Ni4Au2Sn7 (C2/m)

The starting structure is a guess, made by putting other elements into another crystal's structure, and relaxing or resizing it with learned potentials.

How was it computed?
Our DFT code relaxed the cell in r2SCAN, with our DFT code's soft PAW datasets, plane waves to 500 eV, Gaussian smearing of 0.1 eV. That geometry also served for the hybrid HSE06 (our DFT code). A copy was also relaxed with PBEsol (our DFT code).

Computing times, on virtual CPUs of a shared AMD EPYC server
Method | k-points | One run
r2SCAN (our DFT code) | 8×8×4 | 2 min on 2 CPUs
r2SCAN (VASP) | 8×8×4 | not given
PBEsol (our DFT code) | 8×8×4 | 2.1 min on 1 CPU
r2SCAN+rVV10 (our DFT code) | 8×8×4 | 76 s on 2 CPUs
HSE06 (our DFT code) | 8×8×4 | 3.6 min on 16 CPUs
One run is the wall time to compute the 13-atom cell from scratch, at fixed geometry with those k-points, plus any analysis of its bands, orbitals and charges, which differs between methods.

The properties listed below are for a state with no moment on Ni. HSE06 tends to make a metal's bands too wide and its moments too large, so a GGA is often nearer to measurement. The density of states is a broadened average over interpolated bands, and can be 20% or more from the value at the Fermi level itself.

Where are the atoms?
The crystal is monoclinic (C2/m). Its primitive cell in POSCAR format:
Ni4Au2Sn7
1.0
0 -4.1907 0
-7.2448 2.0953 -0.0123
3.7012 0 -8.2529
Ni Sn Au
4 7 2
Direct
0.8359 0.6717 0.396
0.1641 0.3283 0.604
0.5078 0.0156 0.8376
0.4922 0.9844 0.1624
0 0 0
0.9952 0.9904 0.3342
0.0048 0.0096 0.6658
0.6848 0.3696 0.8073
0.3152 0.6304 0.1927
0.663 0.326 0.4259
0.337 0.674 0.5741
0.6702 0.3405 0.1138
0.3298 0.6595 0.8862

What is known of its stability?
At 0 K, PBEsol finds no imaginary vibration at the zone centre.

What does the calculation predict?
Property | r2SCAN | HSE06 | PBEsol
Formation energy (eV/atom) | −0.166 | n/a | −0.252
Volume per atom (Å³) | 19.29 | n/a | 19.01
Bulk modulus (GPa) | n/a | n/a | 106
Density of states within 0.4 eV of E_F (states/eV per atom) | 0.35 | 0.28 | 0.38
Shear modulus (GPa) | n/a | n/a | 45

It has no band gap in r2SCAN, and the states at the Fermi level are mainly Sn p and Ni d. It has none in HSE06 either.